Relaxed structures from a DFT study of interstitial O near the interface of amorphous HfO2 on amorphous SiO2

They can include metastable forms and reference structures, such as a clean host or a free molecule. Learned potentials proposed many of the starting structures, and made any amorphous part.

A periodic cell (Hf40O151Si35, charge +2), relaxed in r2SCAN:
226
Lattice="11 0 0 0 11 0 0 0 24.3671" pbc="T T T"
O 7.039 3.754 0.066
Hf 8.032 7.41 0.12
Si 7.961 2.413 0.169
Hf 3.365 10.833 0.198
O 0.878 8.846 0.457
O 1.206 3.282 0.608
O 6.972 1.314 0.908
Hf 4.284 7.618 0.91
O 9.278 2.834 1.08
Hf 10.553 4.604 1.115
O 1.407 7.688 1.073
O 1.662 0.297 1.24
O 6.205 8.038 1.191
O 9.03 8.793 1.382
Hf 7.213 10.117 1.446
O 8.738 5.91 1.523
Hf 10.773 10.588 1.5
O 3.49 9.354 1.824
O 3.982 0.934 1.873
O 8.921 0.224 2.001
Hf 2.239 2.115 2.083
O 0.675 5.694 2.347
O 4.095 3.397 2.54
O 3.486 6.729 2.545
Hf 5.631 1.988 2.688
O 0.091 1.337 2.841
O 0.186 9.148 2.926
O 5.829 10.829 2.932
O 7.343 3.05 2.979
Hf 9.169 1.933 3.147
O 9.769 4.108 3.25
Hf 7.89 5.015 3.209
Hf 1.614 7.614 3.232
O 7.506 9.13 3.27
Hf 9.302 8.28 3.361
Hf 3.732 10.459 3.491
O 1.46 3.365 3.557
Hf 4.016 5.114 3.695
O 5.976 5.505 3.667
O 2.486 0.96 3.9
Hf 0.353 4.96 4.329
O 8.334 6.678 4.349
O 8.14 0.614 4.39
O 10.886 7.093 4.351
O 2.767 8.774 4.436
O 5.314 1.724 4.617
O 2.169 5.93 4.63
Hf 6.674 10.088 4.839
Hf 1.11 1.858 5.059
O 10.01 2.288 5.169
O 4.688 10.196 5.227
O 3.842 3.882 5.34
O 9.247 9.101 5.272
O 7.646 4.428 5.46
O 6.137 8.168 5.457
O 4.468 6.292 5.588
O 0.276 0.08 5.723
Hf 6.543 6.217 5.742
O 1.264 3.825 5.883
O 10.192 5.285 6.02
Hf 9.193 0.296 6.086
Hf 4.121 8.388 6.128
Hf 9.826 7.312 6.179
Hf 4.457 2.208 6.346
O 2.441 1.614 6.623
Hf 9.079 3.596 6.575
Hf 2.8 5.189 6.613
O 7.284 10.634 6.706
O 8.078 6.804 7.064
O 0.466 8.012 7.104
O 8.4 1.809 7.167
Hf 0.799 10.044 7.33
O 2.758 9.714 7.381
O 4.891 0.56 7.545
O 3.192 7.032 7.48
O 5.936 2.876 7.591
O 0.061 3.123 7.825
O 9.76 10.286 7.79
O 3.445 3.68 7.938
O 5.085 8.757 7.895
O 1.28 5.51 8.008
O 5.864 5.769 8.03
Hf 6.779 0.973 8.247
Hf 1.871 2.244 8.53
O 8.837 4.242 8.478
O 0.811 0.537 8.707
Hf 1.687 7.411 8.8
Hf 7.815 6.047 8.951
Hf 4.048 10.31 8.972
Hf 10.836 4.659 9.225
O 9.819 6.497 9.247
Hf 5.125 4.009 9.253
Hf 4.918 7.354 9.331
O 3.343 1.256 9.483
O 0.447 8.958 9.536
O 6.117 10.445 9.597
O 8.439 1.151 9.656
O 3.199 8.468 9.679
O 6.953 7.604 9.792
Hf 10.046 10.835 9.769
O 3.833 5.761 9.912
O 5.971 2.207 10.05
O 1.376 3.506 10.219
O 6.885 4.642 10.181
O 1.083 6.25 10.478
Hf 7.978 2.931 10.601
O 9.068 9.265 10.66
O 9.861 3.698 10.86
Hf 10.42 7.69 10.892
O 3.987 3.619 11.002
Hf 7.059 9.343 11.027
O 10.814 0.881 11.197
O 3.909 10.568 11.245
O 5.136 8.311 11.273
Hf 4.21 1.651 11.408
Hf 2.612 5.057 11.467
Hf 0.281 2.61 11.903
O 8.995 6.641 11.878
O 7.374 10.914 12.141
Si 4.195 9.284 12.196
O 2.372 1.88 12.316
O 7.854 2.459 12.457
O 0.382 7.92 12.554
O 5.444 1.555 12.907
O 1.065 4.353 12.941
O 3.513 5.91 12.981
O 7.285 8.207 12.976
O 2.945 8.683 13.011
Si 7.016 1.191 13.058
Si 8.419 7.048 13.316
O 5.253 9.735 13.374
Si 1.872 1.433 13.839
O 0.346 1.931 13.782
O 2.001 10.862 13.975
O 7.732 5.854 14.144
Si 0.087 7.628 14.112
O 9.683 4.176 14.232
Si 6.187 8.669 14.154
O 9.482 7.798 14.287
Si 0.277 4.581 14.409
Si 4.343 6.041 14.364
O 5.377 7.31 14.399
Si 2.329 9.356 14.371
O 7.455 0.908 14.579
O 5.09 4.613 14.582
O 0.479 6.162 14.615
O 2.833 2.182 14.872
O 0.988 8.672 14.934
Si 8.434 4.759 15.127
O 7.065 9.382 15.304
O 3.426 9.315 15.55
O 7.25 3.81 15.728
O 3.476 6.292 15.725
O 0.74 3.904 15.794
Si 7.679 10.853 15.763
Si 5.631 3.917 15.954
O 4.974 2.463 16.262
O 9.226 10.913 16.266
Si 3.422 2.019 16.372
O 9.169 5.453 16.387
O 0.323 1.464 16.84
O 3.109 0.531 16.886
Si 3.368 9.959 17.034
O 6.837 0.289 17.061
Si 0.919 2.975 17.105
O 5.092 4.841 17.195
Si 4.21 6.217 17.181
O 2.523 2.948 17.352
O 5.321 7.374 17.415
Si 10.028 0.687 17.455
O 4.769 9.841 17.744
Si 8.95 5.746 17.955
O 2.354 9.102 17.954
O 9.165 1.843 18.23
O 7.625 6.579 18.162
Si 6.169 10.394 18.207
O 3.104 6.508 18.33
O 0.181 3.507 18.454
O 10.2 6.6 18.499
Si 6.448 7.543 18.567
O 7.02 9.06 18.563
O 10.406 10.622 18.624
O 8.735 4.377 18.774
Si 2.599 7.903 19.026
Si 9.71 3.136 19.055
O 5.951 0.306 19.502
O 1.224 7.622 19.765
Si 10.675 7.266 19.879
O 5.899 7.119 20.038
Si 9.877 10.241 20.109
O 3.644 8.408 20.18
O 9.883 8.633 20.254
O 8.393 10.793 20.404
Si 7.007 0.565 20.672
O 9.697 2.893 20.675
O 7.212 2.148 20.788
O 10.468 6.196 21.095
Si 4.734 7.585 21.059
O 10.839 10.95 21.217
Si 8.374 2.892 21.618
O 3.933 6.332 21.706
O 6.341 0.038 22.039
O 7.834 4.364 21.998
O 5.431 8.545 22.194
O 0.953 1.921 22.647
O 5.205 4.268 22.649
Si 10.676 6.586 22.647
O 1.057 7.525 22.595
Si 0.385 0.39 22.653
O 2.582 4.16 22.791
Si 3.878 5.18 22.859
O 1.728 10.35 22.888
O 8.546 2.083 23.043
Si 6.147 9.768 22.976
Si 6.697 4.674 23.118
O 9.485 7.487 23.196
Si 1.712 8.749 23.336
Si 1.967 2.852 23.527
O 6.799 6.209 23.525
O 10.793 5.337 23.685
O 3.255 8.711 23.763
O 7.512 9.364 23.761
O 10.476 0.018 23.915
O 3.115 1.851 24.095
O 3.93 5.949 24.277
O 5.312 10.318 24.287

A periodic cell (Hf40O151Si35, charge +2), relaxed in r2SCAN:
226
Lattice="11 0 0 0 11 0 0 0 24.3671" pbc="T T T"
O 7.013 3.673 0.089
Hf 7.994 7.337 0.149
Si 7.976 2.361 0.181
Hf 3.292 10.765 0.257
O 0.774 8.646 0.432
O 1.16 3.316 0.644
Hf 4.315 7.611 0.9
O 7.037 1.234 0.957
O 9.263 2.769 1.128
Hf 10.493 4.588 1.205
O 6.23 8.019 1.242
Hf 10.759 10.238 1.224
O 1.542 0.232 1.311
O 9.035 8.713 1.387
O 8.691 5.86 1.545
Hf 7.255 10.085 1.489
O 3.942 0.877 1.91
O 3.394 9.278 1.883
O 9.085 0.131 2.014
Hf 2.192 2.07 2.084
O 0.615 5.876 2.348
O 3.441 6.71 2.488
O 4.105 3.377 2.559
Hf 5.625 1.958 2.71
O 0.214 1.615 2.944
O 0.211 9.084 2.935
O 5.82 10.793 2.938
O 7.358 3.009 3.019
Hf 9.191 1.884 3.119
O 9.804 4.125 3.227
Hf 1.641 7.622 3.235
Hf 7.865 4.989 3.261
O 7.546 9.133 3.299
Hf 9.338 8.274 3.419
Hf 3.703 10.443 3.528
O 1.468 3.422 3.584
Hf 4.012 5.107 3.687
O 5.965 5.523 3.659
O 2.5 0.975 3.949
O 8.156 0.591 4.373
Hf 0.329 5.042 4.354
O 8.369 6.667 4.356
O 10.935 7.142 4.465
O 2.758 8.757 4.493
O 5.327 1.714 4.632
O 2.185 5.955 4.605
Hf 6.672 10.089 4.855
Hf 1.098 1.912 5.067
O 9.986 2.308 5.184
O 4.685 10.2 5.244
O 3.855 3.895 5.338
O 9.256 9.102 5.316
O 7.638 4.44 5.457
O 6.145 8.172 5.464
O 4.468 6.305 5.597
O 0.273 0.114 5.712
Hf 6.54 6.227 5.779
O 1.281 3.886 5.854
O 10.175 5.305 6.048
Hf 9.188 0.315 6.096
Hf 4.128 8.399 6.156
Hf 9.841 7.338 6.255
Hf 4.457 2.217 6.358
O 2.437 1.646 6.641
Hf 9.072 3.608 6.59
Hf 2.82 5.21 6.623
O 7.282 10.656 6.707
O 8.063 6.822 7.085
O 0.49 8.056 7.14
O 8.396 1.823 7.179
Hf 0.817 10.09 7.318
O 2.769 9.733 7.395
O 3.214 7.045 7.506
O 4.89 0.58 7.555
O 5.937 2.898 7.595
O 0.065 3.148 7.818
O 9.777 10.306 7.792
O 3.449 3.706 7.942
O 5.099 8.78 7.911
O 1.286 5.541 7.998
O 5.874 5.783 8.032
Hf 6.773 0.994 8.258
Hf 1.874 2.264 8.544
O 8.834 4.258 8.492
O 0.818 0.559 8.712
Hf 1.694 7.442 8.811
Hf 7.819 6.067 8.976
Hf 4.055 10.335 8.984
Hf 10.842 4.68 9.216
O 9.833 6.534 9.205
Hf 5.13 4.023 9.261
Hf 4.919 7.375 9.341
O 3.343 1.28 9.499
O 0.454 8.986 9.567
O 6.12 10.47 9.608
O 8.442 1.165 9.664
O 3.204 8.492 9.692
O 6.953 7.628 9.796
Hf 10.057 10.85 9.774
O 3.839 5.778 9.919
O 5.976 2.226 10.056
O 1.375 3.533 10.221
O 6.883 4.66 10.194
O 1.081 6.265 10.47
Hf 7.983 2.946 10.606
O 9.069 9.286 10.666
O 9.861 3.731 10.861
Hf 10.421 7.708 10.883
O 3.986 3.637 11.011
Hf 7.061 9.365 11.034
O 10.815 0.914 11.194
O 5.138 8.328 11.278
O 3.918 10.588 11.255
Hf 4.203 1.67 11.422
Hf 2.617 5.08 11.473
O 8.971 6.649 11.827
Hf 0.276 2.642 11.908
Si 4.194 9.299 12.2
O 7.376 10.925 12.161
O 2.365 1.893 12.321
O 7.862 2.471 12.463
O 0.376 7.893 12.552
O 5.447 1.576 12.914
O 1.087 4.373 12.949
O 3.528 5.938 12.979
O 7.282 8.209 12.968
O 2.93 8.701 12.994
Si 7.017 1.208 13.069
Si 8.405 7.031 13.277
O 5.251 9.736 13.384
Si 1.857 1.443 13.84
O 0.339 1.963 13.787
O 1.958 10.868 13.963
O 7.72 5.815 14.075
Si 0.077 7.613 14.111
O 9.701 4.175 14.21
Si 6.197 8.676 14.157
O 9.468 7.76 14.265
Si 0.292 4.582 14.418
Si 4.358 6.047 14.364
O 5.398 7.313 14.422
Si 2.304 9.366 14.354
O 7.443 0.929 14.595
O 5.088 4.608 14.564
O 0.487 6.161 14.636
O 2.831 2.17 14.875
O 0.967 8.676 14.922
Si 8.428 4.742 15.078
O 7.087 9.396 15.295
O 3.415 9.327 15.517
O 7.254 3.782 15.681
O 3.49 6.286 15.726
O 0.742 3.914 15.812
Si 7.717 10.86 15.756
Si 5.639 3.898 15.925
O 4.987 2.442 16.241
O 9.281 10.931 16.201
O 9.129 5.462 16.34
Si 3.432 2.009 16.37
O 0.36 1.468 16.831
O 3.115 0.526 16.897
Si 3.407 9.956 17.005
O 6.946 0.273 17.105
Si 0.944 2.979 17.115
O 5.116 4.821 17.173
Si 4.219 6.186 17.182
O 2.55 2.955 17.349
Si 10.06 0.684 17.42
O 5.3 7.359 17.46
O 4.844 9.855 17.638
Si 8.93 5.726 17.912
O 2.43 9.079 17.939
O 9.2 1.825 18.221
O 7.594 6.522 18.171
Si 6.221 10.362 18.202
O 3.103 6.449 18.327
O 10.178 6.607 18.42
O 0.209 3.491 18.475
Si 6.443 7.507 18.597
O 7.038 9.013 18.58
O 10.416 10.592 18.569
O 8.758 4.355 18.732
Si 2.628 7.866 18.999
Si 9.727 3.122 19.052
O 5.977 0.233 19.52
O 1.219 7.608 19.673
Si 10.674 7.273 19.786
O 5.915 7.091 20.08
Si 9.925 10.24 20.071
O 3.653 8.354 20.175
O 9.896 8.63 20.215
O 8.453 10.793 20.423
Si 7.034 0.511 20.687
O 9.673 2.898 20.674
O 7.207 2.097 20.795
O 10.456 6.214 21.021
Si 4.725 7.54 21.081
O 10.96 10.931 21.126
Si 8.351 2.875 21.621
O 3.926 6.279 21.716
O 7.735 4.322 21.981
O 6.371 10.972 22.052
O 5.398 8.492 22.243
O 1.035 7.677 22.42
Si 10.7 6.741 22.514
Si 0.423 0.376 22.594
O 0.954 1.919 22.646
O 5.156 4.205 22.713
O 2.561 4.127 22.823
Si 3.852 5.149 22.888
O 8.538 2.067 23.046
Si 6.119 9.727 23.007
O 1.758 10.366 22.962
Si 6.655 4.606 23.153
O 9.434 7.399 23.188
Si 1.623 8.739 23.453
Si 1.919 2.846 23.575
O 10.013 4.616 23.582
O 0.162 5.527 23.621
O 6.741 6.141 23.586
O 3.192 8.646 23.831
O 7.48 9.321 23.807
O 10.407 10.993 23.766
O 3.018 1.833 24.228
O 3.895 5.944 24.293
O 5.239 10.273 24.289

A periodic cell (Hf40O151Si35, charge +1, net moment 1 μB), relaxed in r2SCAN:
226
Lattice="11 0 0 0 11 0 0 0 24.3671" pbc="T T T"
O 7.047 3.753 0.059
Hf 8.018 7.404 0.127
Si 7.97 2.412 0.172
Hf 3.357 10.832 0.199
O 0.895 8.911 0.472
O 1.229 3.287 0.611
O 6.98 1.315 0.909
Hf 4.249 7.611 0.915
O 9.289 2.83 1.078
Hf 10.569 4.611 1.129
O 1.384 7.665 1.07
O 1.662 0.351 1.236
O 6.177 8.034 1.177
O 9.003 8.777 1.382
Hf 7.215 10.114 1.447
O 8.739 5.901 1.524
Hf 10.796 10.591 1.497
O 3.489 9.365 1.812
O 3.984 0.944 1.875
O 8.929 0.211 1.994
Hf 2.252 2.134 2.103
O 0.697 5.655 2.378
O 4.102 3.4 2.547
O 3.481 6.711 2.557
Hf 5.632 1.982 2.693
O 0.088 1.321 2.87
O 0.175 9.152 2.931
O 5.828 10.832 2.931
O 7.344 3.048 2.971
Hf 9.174 1.92 3.143
Hf 7.89 5.007 3.211
Hf 1.594 7.595 3.185
O 9.767 4.099 3.253
O 7.495 9.132 3.272
Hf 9.296 8.286 3.359
Hf 3.727 10.444 3.484
O 1.481 3.345 3.595
Hf 4.013 5.108 3.711
O 5.975 5.502 3.669
O 2.488 0.941 3.902
Hf 0.354 4.943 4.336
O 8.322 6.68 4.348
O 10.871 7.08 4.333
O 8.142 0.615 4.387
O 2.769 8.755 4.414
O 5.33 1.729 4.626
O 2.162 5.91 4.667
Hf 6.664 10.095 4.838
Hf 1.109 1.832 5.051
O 10.014 2.289 5.174
O 4.679 10.196 5.225
O 9.246 9.099 5.272
O 3.839 3.882 5.357
O 7.643 4.426 5.452
O 6.132 8.173 5.45
O 4.473 6.294 5.591
O 0.268 0.062 5.713
Hf 6.549 6.225 5.729
O 1.269 3.799 5.931
O 10.192 5.284 6.026
Hf 9.186 0.291 6.088
Hf 4.117 8.392 6.118
Hf 9.828 7.307 6.168
Hf 4.467 2.202 6.352
O 2.447 1.594 6.621
Hf 9.074 3.595 6.567
Hf 2.817 5.202 6.626
O 7.28 10.638 6.698
O 8.078 6.806 7.061
O 0.464 8.011 7.103
O 8.405 1.807 7.17
Hf 0.793 10.044 7.325
O 2.751 9.701 7.385
O 3.211 7.035 7.494
O 4.889 0.564 7.55
O 5.947 2.884 7.591
O 0.076 3.139 7.8
O 9.757 10.276 7.79
O 3.447 3.675 7.949
O 5.09 8.759 7.888
O 1.285 5.524 8.01
O 5.863 5.768 8.033
Hf 6.775 0.969 8.233
Hf 1.878 2.238 8.516
O 8.842 4.242 8.473
O 0.799 0.542 8.697
Hf 1.693 7.424 8.799
Hf 7.814 6.043 8.942
Hf 4.052 10.318 8.96
Hf 5.132 4.003 9.245
Hf 10.84 4.662 9.209
O 9.815 6.495 9.256
Hf 4.92 7.361 9.318
O 3.321 1.248 9.501
O 0.447 8.96 9.541
O 6.12 10.444 9.596
O 8.437 1.144 9.656
O 3.204 8.473 9.687
O 6.957 7.599 9.792
Hf 10.047 10.832 9.761
O 3.836 5.765 9.912
O 5.969 2.204 10.054
O 1.377 3.511 10.211
O 6.892 4.637 10.18
O 1.088 6.261 10.478
Hf 7.981 2.925 10.593
O 9.069 9.261 10.659
O 9.863 3.693 10.851
Hf 10.425 7.69 10.892
O 3.988 3.62 11.001
Hf 7.06 9.343 11.015
O 10.813 0.877 11.195
O 5.144 8.308 11.278
O 3.919 10.569 11.251
Hf 4.211 1.651 11.399
Hf 2.615 5.06 11.45
Hf 0.286 2.609 11.886
O 9.009 6.639 11.896
O 7.374 10.902 12.149
Si 4.201 9.284 12.194
O 2.373 1.879 12.316
O 7.857 2.451 12.452
O 0.38 7.938 12.559
O 5.445 1.553 12.906
O 1.061 4.357 12.932
O 3.513 5.91 12.977
O 7.289 8.206 12.98
O 2.949 8.686 13.012
Si 7.015 1.186 13.054
Si 8.426 7.055 13.326
O 5.251 9.733 13.382
Si 1.864 1.435 13.833
O 0.343 1.942 13.775
O 1.982 10.861 13.976
Si 0.09 7.632 14.113
O 9.677 4.176 14.235
O 7.736 5.864 14.161
Si 6.189 8.667 14.153
O 9.486 7.807 14.3
Si 0.274 4.579 14.396
Si 4.342 6.041 14.357
O 5.378 7.308 14.402
Si 2.33 9.359 14.369
O 7.455 0.909 14.58
O 5.089 4.613 14.58
O 0.472 6.16 14.607
O 2.829 2.174 14.871
O 1 8.662 14.943
Si 8.436 4.761 15.134
O 7.066 9.38 15.307
O 3.43 9.329 15.548
O 7.248 3.814 15.733
O 3.474 6.292 15.719
O 0.742 3.908 15.785
Si 7.68 10.852 15.762
Si 5.628 3.918 15.952
O 4.969 2.463 16.262
O 9.226 10.913 16.268
Si 3.416 2.019 16.371
O 9.177 5.445 16.396
O 0.319 1.47 16.835
O 3.098 0.535 16.896
Si 3.366 9.963 17.035
O 6.84 0.287 17.062
Si 0.914 2.982 17.097
O 5.087 4.841 17.192
Si 4.204 6.216 17.176
O 2.518 2.954 17.348
O 5.305 7.378 17.42
Si 10.029 0.689 17.456
O 4.765 9.855 17.749
O 2.355 9.095 17.947
Si 8.945 5.747 17.961
O 7.615 6.577 18.142
O 9.165 1.845 18.23
Si 6.17 10.395 18.209
O 3.09 6.495 18.321
O 0.173 3.516 18.444
O 10.188 6.601 18.518
Si 6.44 7.539 18.564
O 7.013 9.056 18.563
O 10.417 10.628 18.625
O 8.725 4.377 18.779
Si 2.599 7.895 19.02
Si 9.708 3.14 19.055
O 5.96 0.309 19.503
O 1.225 7.619 19.761
Si 10.677 7.267 19.895
O 5.903 7.108 20.037
Si 9.892 10.248 20.114
O 3.652 8.397 20.163
O 9.892 8.641 20.257
O 8.404 10.798 20.392
Si 7.019 0.567 20.671
O 9.704 2.898 20.674
O 7.225 2.151 20.778
O 10.476 6.202 21.112
Si 4.738 7.585 21.058
O 10.85 10.96 21.218
Si 8.381 2.894 21.619
O 3.939 6.332 21.706
O 6.361 0.042 22.038
O 7.835 4.365 21.991
O 5.436 8.56 22.173
O 0.959 1.927 22.646
O 5.208 4.262 22.64
O 1.048 7.549 22.605
Si 0.399 0.392 22.661
Si 10.682 6.6 22.668
O 2.584 4.159 22.779
Si 3.88 5.176 22.857
O 1.739 10.356 22.89
O 8.549 2.085 23.04
Si 6.144 9.775 22.978
Si 6.697 4.672 23.114
O 9.467 7.479 23.199
Si 1.704 8.755 23.384
Si 1.983 2.848 23.527
O 6.79 6.207 23.514
O 10.804 5.344 23.697
O 3.266 8.708 23.752
O 7.505 9.359 23.761
O 10.476 0.037 23.914
O 3.143 1.848 24.063
O 3.929 5.935 24.276
O 5.31 10.341 24.274

A periodic cell (Hf40O151Si35, charge -1, net moment 1 μB), relaxed in r2SCAN:
226
Lattice="11 0 0 0 11 0 0 0 24.3671" pbc="T T T"
O 7.084 3.707 0.077
Si 8.047 2.396 0.187
Hf 8.152 7.305 0.175
Hf 3.375 10.758 0.173
O 1.424 3.166 0.492
O 0.879 8.703 0.532
O 9.166 5.523 0.566
O 7.059 1.285 0.92
Hf 4.37 7.584 0.893
O 9.4 2.74 1.058
Hf 10.826 4.533 1.052
O 1.662 0.284 1.209
O 6.245 8.086 1.157
O 9.11 8.827 1.301
Hf 10.822 10.351 1.33
Hf 7.282 10.091 1.404
O 3.999 0.921 1.838
O 3.492 9.274 1.854
O 9.05 0.17 1.958
Hf 2.242 2.064 2.111
O 0.727 5.868 2.249
O 8.324 6.528 2.202
O 4.194 3.387 2.534
O 3.48 6.7 2.486
Hf 5.689 1.968 2.689
O 0.213 1.426 2.935
O 5.851 10.808 2.911
O 7.409 3.033 2.983
O 0.169 9.076 2.951
Hf 9.258 1.89 3.059
O 9.828 4.191 3.157
Hf 1.611 7.617 3.189
O 7.535 9.111 3.225
Hf 9.261 8.148 3.284
O 1.538 3.484 3.388
Hf 7.902 4.979 3.457
Hf 3.756 10.447 3.467
Hf 4.008 5.087 3.686
O 5.966 5.467 3.768
O 2.571 0.993 3.943
O 8.162 0.598 4.325
Hf 0.374 4.989 4.319
O 10.871 7.068 4.356
O 2.748 8.766 4.444
O 5.362 1.72 4.623
O 2.174 5.987 4.603
O 8.296 6.696 4.642
Hf 6.707 10.046 4.803
Hf 1.11 1.97 4.974
O 9.996 2.33 5.147
O 4.713 10.162 5.188
O 3.855 3.883 5.341
O 9.214 9.104 5.26
O 6.125 8.15 5.475
O 7.651 4.403 5.551
O 4.44 6.294 5.618
O 0.276 0.153 5.654
O 1.254 3.861 5.816
Hf 6.516 6.222 5.853
Hf 9.188 0.309 6.02
O 10.176 5.295 6.044
Hf 4.097 8.37 6.106
Hf 9.738 7.322 6.173
Hf 4.444 2.19 6.317
O 2.417 1.63 6.608
Hf 9.152 3.586 6.626
Hf 2.731 5.159 6.581
O 7.281 10.636 6.667
O 8.384 1.802 7.137
O 0.435 8.031 7.104
O 8.046 6.835 7.194
Hf 0.806 10.062 7.196
O 2.76 9.709 7.336
O 4.871 0.543 7.519
O 3.135 7.022 7.469
O 5.905 2.866 7.586
O 9.788 10.292 7.735
O 3.404 3.686 7.946
O 5.064 8.731 7.891
O 10.984 3.047 8.008
O 1.239 5.498 8.049
O 5.839 5.753 8.066
Hf 6.765 0.95 8.187
Hf 1.823 2.232 8.478
O 8.786 4.215 8.537
O 0.867 0.453 8.661
Hf 1.639 7.413 8.769
Hf 4.007 10.323 8.924
Hf 7.801 6.022 9.025
Hf 5.098 3.986 9.226
Hf 10.823 4.622 9.261
O 9.789 6.464 9.332
Hf 4.877 7.36 9.332
O 3.309 1.259 9.49
O 8.418 1.098 9.627
O 0.404 8.942 9.584
O 6.086 10.432 9.576
O 3.162 8.476 9.666
Hf 10.079 10.784 9.7
O 6.906 7.578 9.845
O 3.807 5.76 9.918
O 5.951 2.182 10.043
O 6.843 4.606 10.217
O 1.384 3.527 10.271
Hf 7.971 2.896 10.544
O 1.084 6.284 10.519
O 9.043 9.255 10.641
O 9.836 3.683 10.912
Hf 10.42 7.686 10.915
O 3.98 3.618 11.006
Hf 7.038 9.352 10.98
O 10.82 0.885 11.122
O 5.106 8.316 11.296
O 3.88 10.57 11.255
Hf 4.199 1.649 11.366
Hf 2.591 5.056 11.433
Hf 0.274 2.591 11.879
O 9 6.641 11.946
Si 4.169 9.296 12.2
O 7.327 10.882 12.162
O 2.368 1.856 12.323
O 7.839 2.43 12.416
O 0.345 7.987 12.6
O 5.416 1.558 12.904
O 1.041 4.342 12.95
Si 6.984 1.189 13.032
O 3.486 5.909 12.984
O 7.268 8.217 12.991
O 2.924 8.688 13.031
Si 8.407 7.078 13.358
O 5.206 9.745 13.403
Si 1.852 1.425 13.831
O 0.325 1.909 13.771
O 1.971 10.856 14.029
Si 0.062 7.647 14.141
Si 6.161 8.682 14.146
O 9.651 4.163 14.235
O 7.721 5.885 14.2
Si 4.323 6.048 14.349
O 9.459 7.832 14.347
Si 0.248 4.578 14.388
O 5.359 7.316 14.404
Si 2.322 9.35 14.396
O 7.434 0.929 14.566
O 5.078 4.623 14.58
O 0.427 6.161 14.61
O 2.806 2.182 14.873
O 0.999 8.646 14.988
Si 8.422 4.757 15.137
O 7.037 9.399 15.304
O 3.435 9.321 15.567
O 7.232 3.809 15.734
O 3.465 6.296 15.722
Si 7.662 10.87 15.74
O 0.72 3.908 15.78
Si 5.615 3.928 15.949
O 9.213 10.927 16.24
O 4.95 2.477 16.264
Si 3.399 2.028 16.365
O 9.179 5.411 16.403
O 0.31 1.468 16.829
O 3.101 0.542 16.894
O 6.839 0.312 17.049
Si 3.382 9.973 17.045
Si 0.896 2.984 17.087
O 5.089 4.856 17.192
Si 4.207 6.233 17.172
O 2.5 2.957 17.346
Si 10.017 0.682 17.441
O 5.309 7.397 17.409
O 4.779 9.885 17.768
Si 8.945 5.733 17.961
O 2.377 9.112 17.963
O 7.622 6.584 18.112
O 9.162 1.837 18.227
Si 6.195 10.417 18.208
O 3.098 6.505 18.318
O 0.156 3.519 18.432
O 10.198 6.573 18.503
Si 6.455 7.554 18.547
O 7.038 9.069 18.532
O 10.402 10.596 18.581
O 8.706 4.367 18.784
Si 2.611 7.902 19.029
Si 9.698 3.134 19.058
O 6.019 0.328 19.503
O 1.218 7.641 19.723
Si 10.685 7.242 19.886
O 5.93 7.125 20.017
Si 9.922 10.213 20.091
O 3.67 8.38 20.168
O 9.863 8.605 20.211
O 8.461 10.816 20.403
Si 7.065 0.569 20.692
O 9.721 2.892 20.669
O 7.253 2.157 20.805
O 10.539 6.158 21.076
Si 4.761 7.566 21.059
O 10.96 10.876 21.139
Si 8.415 2.902 21.646
O 3.996 6.282 21.67
O 6.391 0.003 22.026
O 7.907 4.381 22.032
O 5.447 8.538 22.173
O 1.042 1.847 22.542
O 1.132 7.528 22.545
Si 0.482 0.31 22.602
O 5.303 4.251 22.636
Si 10.804 6.537 22.644
O 2.721 4.051 22.683
Si 3.954 5.132 22.836
O 1.783 10.267 22.917
O 8.592 2.07 23.039
Si 6.196 9.733 22.979
Si 6.768 4.682 23.167
O 9.56 7.392 23.158
Si 2.133 2.716 23.399
Si 1.666 8.671 23.513
O 0.161 5.252 23.574
O 6.775 6.223 23.561
O 7.568 9.326 23.725
O 10.485 0.006 23.805
O 3.278 1.655 23.815
O 3.266 8.617 23.817
O 3.945 5.901 24.25
O 5.341 10.296 24.262
